Relaxed structures: Ti3NbSi2

The Nb and Ti atoms of Ti3NbSi2 were arranged in different patterns on the sites that they share. All patterns used one cell of 12 atoms with 8 of these sites, and the atoms and the lattice relaxed.

Ti3NbSi2 (Cmcm), relaxed in PBEsol (VASP):
{"group": "Cmcm", "cell": {"a": 4.958, "b": 8.604, "c": 8.603}, "sites": [["Nb", "4c", 0, 0.4052, 0.75], ["Si", "8e", 0.248, 0, 0], ["Ti", "4c", 0, 0.0962, 0.75], ["Ti", "8f", 0, 0.2511, 0.0936]]}

Ti3NbSi2 (Cmme), relaxed in PBEsol (VASP):
{"group": "Cmme", "cell": {"a": 4.96, "b": 8.603, "c": 8.613}, "sites": [["Nb", "4g", 0, 0.25, 0.0972], ["Si", "4a", 0.25, 0, 0], ["Si", "4b", 0.25, 0, 0.5], ["Ti", "4g", 0, 0.25, 0.4063], ["Ti", "8m", 0, 0.0932, 0.7493]]}

Ti3NbSi2 (Cmmm), relaxed in r2SCAN (VASP):
{"group": "Cmmm", "cell": {"a": 4.98, "b": 8.722, "c": 8.649}, "sites": [["Nb", "4j", 0, 0.1566, 0.5], ["Si", "8m", 0.25, 0.25, 0.2468], ["Ti", "4i", 0, 0.3478, 0], ["Ti", "4k", 0, 0, 0.1577], ["Ti", "4l", 0, 0.5, 0.342]]}

Ti3NbSi2 (Cmmm), relaxed in PBEsol (VASP):
{"group": "Cmmm", "cell": {"a": 4.962, "b": 8.638, "c": 8.58}, "sites": [["Nb", "4j", 0, 0.156, 0.5], ["Si", "8m", 0.25, 0.25, 0.2463], ["Ti", "4i", 0, 0.3483, 0], ["Ti", "4k", 0, 0, 0.1574], ["Ti", "4l", 0, 0.5, 0.3425]]}
